Relaxed crystal structures

LiCoCrO4 (C2/c), relaxed in r2SCAN+U:
{"group": "C2/c", "cell": {"a": 8.02, "b": 7.925, "c": 5.732, "beta": 133.9}, "sites": [["Li", "4e", 0, 0.3752, 0.25], ["Co", "4a", 0, 0, 0], ["Cr", "4c", 0.25, 0.25, 0], ["O", "8f", 0.0008, 0.2422, 0.9734], ["O", "8f", 0.2209, 0.0129, 0.963]]}

MgGaVO4 (Imma), relaxed in r2SCAN+U:
{"group": "Imma", "cell": {"a": 5.904, "b": 5.878, "c": 8.54}, "sites": [["Mg", "4e", 0, 0.25, 0.6246], ["Ga", "4a", 0, 0, 0], ["V", "4c", 0.25, 0.25, 0.25], ["O", "8h", 0, 0.0196, 0.2362], ["O", "8i", 0.2265, 0.25, 0.0084]]}

MgCrVO4 (Imma), relaxed in HSE06:
{"group": "Imma", "cell": {"a": 5.902, "b": 5.925, "c": 8.377}, "sites": [["Mg", "4e", 0, 0.25, 0.6261], ["Cr", "4a", 0, 0, 0], ["V", "4c", 0.25, 0.25, 0.25], ["O", "8h", 0, 0.0208, 0.2381], ["O", "8i", 0.2259, 0.25, 0.0079]]}
